Relaxed structures: P63/mmc LiO(11-20) on F-43m AlP(110)

1 cell of LiO(11-20) on 2 of AlP(110), with [1-100] along [001]; the film is strained by +2.2% and +1.7% in the plane and −0.5% along its normal. The learned potential PET-MAD placed the film on the substrate, for up to three pairs of terminations. DFT then relaxed up to 6 Å on each side of the interface, with the rest of the substrate held and the rest of the film rigid, and the same atoms of each slab alone.

The interface (20 Al, 44 Li, 44 O and 20 P atoms), relaxed in r2SCAN+rVV10:
128
Lattice="0 5.4636 0 -7.7267 0 0 0 0 48" pbc="T T F"
P -3.868 1.223 6.63
P -0.005 1.223 6.63
Al -5.799 2.326 7.237
Al -1.936 2.326 7.237
Al -3.864 0.003 8.652
Al -0.001 0.003 8.652
P -5.797 4.099 8.747
P -1.934 4.099 8.747
P -3.863 1.342 10.645
P 0 1.342 10.645
Al -5.794 2.717 10.684
Al -1.93 2.717 10.684
Al -3.863 0 12.592
Al 0 0 12.592
P -5.795 4.098 12.592
P -1.932 4.098 12.592
P -3.863 1.366 14.523
P 0 1.366 14.523
Al -5.795 2.732 14.523
Al -1.932 2.732 14.523
Al -3.863 0 16.455
Al 0 0 16.455
P -5.795 4.098 16.455
P -1.932 4.098 16.455
P -3.863 1.366 18.387
P 0 1.366 18.387
Al -5.795 2.732 18.387
Al -1.932 2.732 18.387
Al -3.867 0.019 20.346
P -5.791 4.117 20.291
P -1.949 4.099 20.317
Al -0.012 5.461 20.321
P -0.005 1.408 22.22
Al -5.787 2.754 22.209
P -3.866 1.341 22.333
Al -1.958 2.747 22.253
Al -7.498 0.098 24.149
P -1.909 4.293 24.103
P -5.837 3.899 24.196
Al -4.145 0.038 24.333
O -1.386 3.362 25.432
O -7.471 0.729 25.77
Li -5.876 1.921 25.926
O -4.424 0.521 25.98
O -2.443 2.448 26.007
Li -1.71 0.671 26.068
Li -3.715 3.894 26.257
Li -7.566 4.213 26.343
Li -5.476 5.049 27.388
Li -3.71 1.365 27.522
Li -7.595 1.182 27.647
O -6.404 3.148 27.552
O -4.886 3.184 27.601
O -2.466 5.029 27.573
Li -1.802 3.22 27.651
O -0.969 4.905 27.8
O -6.373 0.393 29.043
O -4.848 0.441 29.082
Li -5.629 2.243 29.101
O -2.545 2.239 29.12
O -1.011 2.205 29.082
Li -3.745 4.111 29.122
Li -1.802 0.427 29.164
Li -7.539 4.041 29.151
Li -7.575 1.327 30.663
Li -3.711 1.329 30.662
O -6.411 3.124 30.661
Li -1.781 3.145 30.663
O -4.878 3.21 30.662
O -2.546 4.916 30.661
Li -5.642 4.982 30.662
O -1.013 5.003 30.666
O -6.411 0.393 32.204
Li -1.781 0.413 32.206
O -4.878 0.478 32.206
O -2.546 2.184 32.204
Li -5.642 2.25 32.205
O -1.013 2.271 32.209
Li -7.575 4.059 32.206
Li -3.711 4.061 32.205
Li -7.575 1.327 33.749
Li -3.711 1.329 33.748
O -6.411 3.124 33.747
Li -1.781 3.145 33.749
O -4.878 3.21 33.748
O -2.546 4.916 33.747
Li -5.642 4.982 33.748
O -1.013 5.003 33.752
O -6.411 0.393 35.29
Li -1.781 0.413 35.292
O -4.878 0.478 35.291
O -2.546 2.184 35.29
Li -5.642 2.25 35.291
O -1.013 2.271 35.295
Li -7.575 4.059 35.292
Li -3.711 4.061 35.291
Li -7.575 1.327 36.835
Li -3.711 1.329 36.834
O -6.411 3.124 36.833
Li -1.781 3.145 36.836
O -4.878 3.21 36.834
O -2.546 4.916 36.833
Li -5.642 4.982 36.834
O -1.013 5.003 36.838
Li -7.579 4.062 38.284
Li -3.715 4.06 38.307
O -6.41 0.385 38.35
O -4.875 0.404 38.354
Li -1.783 0.463 38.377
Li -5.644 2.2 38.376
O -2.546 2.259 38.351
O -1.009 2.278 38.355
Li -7.579 1.332 39.936
Li -3.716 1.325 39.941
Li -1.781 3.249 39.855
Li -5.647 4.875 39.855
O -6.403 3.03 39.976
O -4.879 3.031 39.981
O -2.545 5.092 39.978
O -1.021 5.095 39.98
Li -7.578 4.061 41.231
Li -3.714 4.064 41.236
O -6.408 0.19 41.382
O -4.881 0.189 41.386
Li -1.778 0.801 41.433
Li -5.643 1.861 41.431
O -2.542 2.47 41.383
O -1.015 2.471 41.384

The strained slab of P63/mmc LiO(11-20) alone (44 Li and 44 O atoms), relaxed in r2SCAN+rVV10:
88
Lattice="0 5.4636 0 -7.7267 0 0 0 0 28.8" pbc="T T F"
Li -1.813 0.787 6.689
Li -5.679 1.876 6.688
O -6.446 0.207 6.763
O -4.912 0.206 6.763
O -2.581 2.456 6.763
O -1.046 2.457 6.764
Li -7.61 4.064 6.903
Li -3.746 4.063 6.896
Li -7.609 1.332 8.168
Li -3.747 1.33 8.163
O -6.44 3.033 8.161
O -4.912 3.035 8.158
O -2.58 5.092 8.159
O -1.052 5.095 8.162
Li -1.814 3.243 8.28
Li -5.679 4.884 8.28
O -6.446 0.384 9.801
O -4.91 0.402 9.8
Li -1.814 0.469 9.756
Li -5.677 2.196 9.756
O -2.58 2.263 9.802
O -1.044 2.281 9.802
Li -7.608 4.064 9.83
Li -3.745 4.064 9.806
Li -7.608 1.329 11.314
Li -3.744 1.331 11.313
O -6.444 3.126 11.313
Li -1.814 3.147 11.315
O -4.911 3.212 11.314
O -2.579 4.918 11.312
Li -5.675 4.984 11.314
O -1.046 5.005 11.317
O -6.444 0.395 12.856
Li -1.814 0.415 12.858
O -4.911 0.48 12.857
O -2.579 2.186 12.856
Li -5.675 2.252 12.857
O -1.046 2.273 12.86
Li -7.608 4.061 12.857
Li -3.744 4.062 12.856
Li -7.608 1.329 14.4
Li -3.744 1.331 14.399
O -6.444 3.126 14.399
Li -1.814 3.147 14.401
O -4.911 3.212 14.4
O -2.579 4.918 14.399
Li -5.675 4.984 14.4
O -1.046 5.005 14.403
O -6.444 0.395 15.942
Li -1.814 0.415 15.944
O -4.911 0.48 15.943
O -2.579 2.186 15.942
Li -5.675 2.252 15.943
O -1.046 2.273 15.946
Li -7.608 4.061 15.943
Li -3.744 4.062 15.942
Li -7.608 1.329 17.486
Li -3.744 1.331 17.485
O -6.444 3.126 17.485
Li -1.814 3.147 17.487
O -4.911 3.212 17.486
O -2.579 4.918 17.485
Li -5.675 4.984 17.486
O -1.046 5.005 17.489
Li -7.612 4.064 18.935
O -6.443 0.386 19.002
O -4.908 0.405 19.005
Li -1.816 0.465 19.029
Li -5.677 2.202 19.028
O -2.579 2.261 19.003
O -1.042 2.28 19.006
Li -3.748 4.062 18.959
Li -1.814 3.251 20.507
Li -5.68 4.877 20.506
Li -7.612 1.334 20.588
Li -3.748 1.327 20.592
O -6.436 3.032 20.627
O -4.912 3.033 20.633
O -2.578 5.094 20.63
O -1.054 5.097 20.631
Li -7.611 4.063 21.883
Li -3.747 4.066 21.887
O -6.441 0.192 22.033
O -4.914 0.191 22.038
O -2.575 2.472 22.035
O -1.048 2.473 22.036
Li -1.811 0.803 22.085
Li -5.676 1.863 22.082
